Relaxed structures from a DFT study of gaseous BMe(OH2); name: aqua(methyl)boron

They can include metastable forms and fragments. An ion may have rearranged or come apart. Learned potentials proposed many of the starting structures.

The neutral form of BMe(OH2) (1 B, 1 C, 5 H and 1 O atoms, singlet), relaxed in ωB97X-D3(BJ):
8
pbc="F F F"
B 0.206 -0.075 -0.102
C 1.682 -0.206 -0.48
H 2.178 -0.919 0.19
H 1.775 -0.562 -1.513
H 2.176 0.769 -0.393
O -2.786 0.655 0.958
H -3.333 -0.094 0.71
H -1.899 0.431 0.629

The cation of BMe(OH2) (1 B, 1 C, 5 H and 1 O atoms, charge +1, doublet), relaxed in ωB97X-D3(BJ):
8
pbc="F F F"
B 0.025 0.392 0.686
C 1.081 -0.13 -0.28
H 1.686 -0.882 0.242
H 0.685 -0.57 -1.202
H 1.772 0.681 -0.535
O -1.403 0.211 0.423
H -2.087 0.534 1.038
H -1.76 -0.237 -0.372
